Relaxed structures: Pnma LaScO3(100) on F-43m CdTe(110)

2 cells of LaScO3(100) on 3 of CdTe(110), with [010] along [1-1-2]; the film is strained by −0.4% and −1.1% in the plane and +0.6% along its normal. The learned potential PET-MAD placed the film on the substrate, for up to three pairs of terminations. DFT then relaxed up to 6 Å on each side of the interface, with the rest of the substrate held and the rest of the film rigid, and the same atoms of each slab alone.

The interface (30 Cd, 28 La, 84 O, 28 Sc and 30 Te atoms), relaxed in r2SCAN+rVV10:
200
Lattice="4.6152 6.5269 0 -9.2304 6.5269 0 0 0 56" pbc="T T F"
Te -4.618 5.041 6.901
Te -0.002 5.041 6.901
Te -4.618 11.568 6.901
Cd -2.311 3.733 7.707
Cd 2.304 3.733 7.707
Cd -2.311 10.26 7.707
Cd -4.616 6.459 9.321
Cd -0.001 6.459 9.321
Cd -4.616 12.986 9.321
Te -6.926 8.105 9.449
Te -2.31 8.105 9.449
Te 2.305 8.106 9.449
Cd -2.308 3.264 11.711
Cd 2.308 3.264 11.711
Te -4.615 4.895 11.711
Te 0 4.895 11.711
Cd -2.308 9.79 11.711
Te -4.615 11.422 11.711
Cd 0 0 14.019
Te -2.308 1.632 14.019
Cd -4.615 6.527 14.019
Cd 0 6.527 14.019
Te -6.923 8.159 14.019
Te -2.308 8.159 14.019
Cd -2.308 3.264 16.326
Cd 2.308 3.264 16.326
Te -4.615 4.895 16.326
Te 0 4.895 16.326
Cd -2.308 9.79 16.326
Te -4.615 11.422 16.326
Cd 0 0 18.634
Te -2.308 1.632 18.634
Cd -4.615 6.527 18.634
Cd 0 6.527 18.634
Te -6.923 8.159 18.634
Te -2.308 8.159 18.634
Cd -2.308 3.264 20.942
Cd 2.308 3.263 20.942
Te -4.615 4.895 20.942
Te 0 4.895 20.942
Cd -2.308 9.79 20.942
Te -4.615 11.422 20.942
Cd 0 0 23.249
Te -2.308 1.632 23.249
Cd -4.615 6.527 23.249
Cd 0 6.527 23.249
Te -6.923 8.159 23.249
Te -2.308 8.159 23.249
Cd 2.223 3.553 25.264
Cd -2.137 9.891 25.442
Te -4.521 11.355 25.422
Te -0.245 4.849 25.506
Te -4.472 4.966 25.748
Cd -2.366 2.934 25.818
Cd -8.76 6.583 27.529
Te -7.018 8.621 27.56
Cd -0.385 6.529 27.712
Cd -4.814 6.972 27.819
Te 2.392 7.499 27.893
Te -2.416 8.544 27.906
O -7.944 6.336 29.718
O -1.012 6.126 29.789
O -3.319 3.295 29.997
O -5.685 9.588 30.048
O -4.839 6.59 30.211
O -0.196 3.313 30.637
La -5.218 11.745 30.632
La -0.53 8.51 30.682
Sc -1.859 2.139 30.785
Sc -6.487 5.383 30.796
Sc -4.192 8.57 30.808
Sc 0.395 5.24 30.916
La -2.947 5.281 30.985
La -7.563 8.524 30.954
O -3.26 10.409 31.046
O 1.319 7.127 31.077
O -2.521 7.834 31.922
O -0.648 0.75 31.953
O -5.273 4.081 31.956
O 2.078 4.604 31.996
O -7.069 6.317 32.45
O -2.465 2.944 32.59
O -0.653 5.57 32.557
O -5.162 8.803 32.592
La 1.76 6.873 33.442
La -2.862 10.09 33.43
O 1.262 2.303 33.503
O -3.398 5.593 33.496
Sc -4.08 3.659 33.684
Sc -8.702 6.914 33.658
Sc -1.804 6.882 33.688
Sc -6.39 10.143 33.678
O -0.214 8.234 33.784
O -4.776 11.476 33.795
La -0.652 3.627 33.974
La -5.296 6.927 34.013
O -1.041 1 34.888
O -5.678 4.255 34.897
O 1.746 4.92 34.902
O -2.9 8.175 34.894
O -2.902 3.303 35.416
O -1.07 5.884 35.413
O -7.517 6.566 35.416
O -5.685 9.148 35.413
La -0.663 8.554 36.331
La -5.278 11.818 36.331
O -0.16 3.3 36.41
O -4.775 6.564 36.41
Sc -1.769 1.993 36.604
Sc -6.384 5.256 36.604
Sc 0.54 5.255 36.602
Sc -4.076 8.519 36.602
O 1.24 7.208 36.795
O -3.376 10.472 36.795
La -2.87 5.221 36.87
La -7.486 8.485 36.87
O -0.63 0.684 37.782
O -5.245 3.947 37.782
O 2.156 4.621 37.78
O -2.459 7.884 37.78
O -2.462 2.989 38.333
O -0.636 5.576 38.329
O -7.077 6.253 38.333
O -5.251 8.84 38.329
La 1.746 6.852 39.247
La -2.869 10.115 39.247
O 1.24 2.314 39.318
O -3.375 5.578 39.318
Sc -4.075 3.624 39.512
Sc -8.69 6.888 39.512
Sc -1.766 6.888 39.51
Sc -6.381 10.151 39.51
O -0.159 8.196 39.705
O -4.774 11.459 39.705
La -0.665 3.66 39.783
La -5.28 6.923 39.783
O -1.075 0.992 40.698
O -5.69 4.255 40.698
O 1.716 4.935 40.698
O -2.9 8.198 40.698
O -2.902 3.303 41.24
O -1.07 5.884 41.236
O -7.517 6.566 41.24
O -5.685 9.148 41.236
O -0.16 3.3 42.233
O -4.775 6.564 42.233
La -0.663 8.554 42.154
La -5.278 11.818 42.154
Sc -1.769 1.993 42.427
Sc -6.384 5.256 42.427
Sc 0.54 5.255 42.425
Sc -4.076 8.519 42.425
O 1.24 7.208 42.619
O -3.376 10.472 42.619
La -2.87 5.221 42.693
La -7.486 8.485 42.693
O -0.63 0.684 43.606
O -5.245 3.947 43.606
O 2.156 4.621 43.603
O -2.459 7.884 43.603
O -2.462 2.989 44.156
O -0.636 5.576 44.152
O -7.077 6.253 44.156
O -5.251 8.84 44.152
La 1.739 6.858 45.027
La -2.876 10.121 45.027
O 1.253 2.305 45.203
O -3.362 5.569 45.203
Sc -4.058 3.601 45.349
Sc -8.674 6.865 45.349
Sc -1.74 6.88 45.349
Sc -6.355 10.143 45.349
O -0.15 8.192 45.544
O -4.765 11.455 45.544
La -0.693 3.682 45.629
La -5.308 6.946 45.629
O -1.088 1.025 46.454
O -5.704 4.289 46.454
O 1.677 4.937 46.452
O -2.938 8.201 46.452
O -2.871 3.252 47.064
O -1.016 5.873 47.06
O -7.487 6.516 47.064
O -5.631 9.137 47.06
O -0.288 3.395 48.107
O -4.903 6.659 48.107
La -0.578 8.498 48.065
La -5.193 11.762 48.065
Sc -1.683 1.817 48.174
Sc -6.298 5.081 48.174
Sc 0.736 5.236 48.173
Sc -3.879 8.5 48.173
La -3 5.313 48.415
La -7.615 8.577 48.415
O 1.281 7.18 48.506
O -3.334 10.443 48.506
O -0.239 0.77 49.117
O -4.854 4.033 49.117
O 2.202 4.221 49.115
O -2.413 7.484 49.115

The strained slab of Pnma LaScO3(100) alone (28 La, 84 O and 28 Sc atoms), relaxed in r2SCAN+rVV10:
140
Lattice="4.6152 6.5269 0 -9.2304 6.5269 0 0 0 33.6" pbc="T T F"
O -3.292 3.219 7.198
O -1.121 6.288 7.197
O -7.907 6.481 7.197
O -5.737 9.552 7.197
O -0.204 3.337 7.805
O -4.82 6.601 7.805
La -0.538 8.469 7.908
La -5.155 11.733 7.905
Sc -1.852 2.17 8.126
Sc 0.348 5.279 8.125
Sc -6.467 5.433 8.126
Sc -4.268 8.544 8.125
O 1.398 7.1 8.173
O -3.219 10.364 8.174
La -2.952 5.282 8.26
La -7.568 8.544 8.261
O -0.661 0.75 9.248
O -5.277 4.014 9.248
O 2.082 4.63 9.248
O -2.534 7.893 9.247
O -2.458 2.953 9.854
O -0.595 5.589 9.852
O -7.073 6.218 9.854
O -5.21 8.853 9.853
La 1.773 6.835 10.679
La -2.843 10.098 10.68
O 1.24 2.316 10.789
O -3.375 5.579 10.789
Sc -4.09 3.65 10.962
Sc -8.705 6.913 10.962
Sc -1.793 6.896 10.961
Sc -6.408 10.16 10.961
O -0.175 8.211 11.069
O -4.79 11.475 11.071
La -0.66 3.659 11.281
La -5.275 6.923 11.281
O -1.063 0.987 12.175
O -5.678 4.25 12.176
O 1.727 4.928 12.176
O -2.888 8.191 12.176
O -2.904 3.308 12.698
O -1.071 5.889 12.695
O -7.519 6.571 12.698
O -5.687 9.152 12.695
La -0.665 8.559 13.613
La -5.28 11.822 13.613
O -0.161 3.305 13.692
O -4.777 6.568 13.692
Sc -1.771 1.997 13.886
Sc -6.386 5.261 13.886
Sc 0.538 5.26 13.884
Sc -4.077 8.524 13.884
O 1.238 7.213 14.078
O -3.377 10.476 14.078
La -2.872 5.226 14.152
La -7.487 8.489 14.152
O -0.632 0.689 15.065
O -5.247 3.952 15.065
O 2.155 4.625 15.062
O -2.461 7.889 15.062
O -2.463 2.994 15.615
O -0.637 5.581 15.611
O -7.079 6.258 15.615
O -5.253 8.844 15.611
La 1.745 6.856 16.529
La -2.871 10.12 16.529
O 1.239 2.319 16.6
O -3.377 5.583 16.6
Sc -4.077 3.629 16.794
Sc -8.692 6.892 16.794
Sc -1.768 6.892 16.792
Sc -6.383 10.156 16.792
O -0.161 8.201 16.987
O -4.776 11.464 16.987
La -0.667 3.665 17.065
La -5.282 6.928 17.065
O -1.077 0.997 17.98
O -5.692 4.26 17.98
O 1.714 4.94 17.98
O -2.901 8.203 17.98
O -2.904 3.308 18.522
O -1.071 5.889 18.518
O -7.519 6.571 18.522
O -5.687 9.152 18.518
La -0.665 8.559 19.436
La -5.28 11.822 19.436
O -0.161 3.305 19.516
O -4.777 6.568 19.516
Sc -1.771 1.997 19.709
Sc -6.386 5.261 19.709
Sc 0.538 5.26 19.707
Sc -4.077 8.524 19.707
O 1.238 7.213 19.901
O -3.377 10.476 19.901
La -2.872 5.226 19.975
La -7.487 8.489 19.975
O -0.632 0.689 20.888
O -5.247 3.952 20.888
O 2.155 4.625 20.885
O -2.461 7.889 20.885
O -2.463 2.994 21.439
O -0.637 5.581 21.434
O -7.079 6.258 21.439
O -5.253 8.844 21.434
La 1.737 6.863 22.31
La -2.878 10.126 22.31
O 1.251 2.31 22.485
O -3.364 5.574 22.485
Sc -4.06 3.606 22.631
Sc -8.675 6.869 22.631
Sc -1.741 6.885 22.631
Sc -6.357 10.148 22.631
O -0.152 8.197 22.826
O -4.767 11.46 22.826
La -0.695 3.687 22.911
La -5.31 6.95 22.911
O -1.09 1.03 23.737
O -5.705 4.293 23.737
O 1.675 4.942 23.734
O -2.94 8.205 23.734
O -2.873 3.257 24.346
O -1.017 5.878 24.342
O -7.488 6.52 24.346
O -5.633 9.141 24.342
La -0.58 8.503 25.347
La -5.195 11.766 25.347
O -0.289 3.4 25.389
O -4.905 6.663 25.389
Sc -1.685 1.822 25.456
Sc -6.3 5.085 25.456
Sc 0.734 5.241 25.455
Sc -3.881 8.505 25.455
La -3.002 5.318 25.697
La -7.617 8.581 25.697
O 1.279 7.185 25.788
O -3.336 10.448 25.788
O -0.241 0.774 26.399
O -4.856 4.038 26.399
O 2.2 4.226 26.398
O -2.415 7.489 26.398
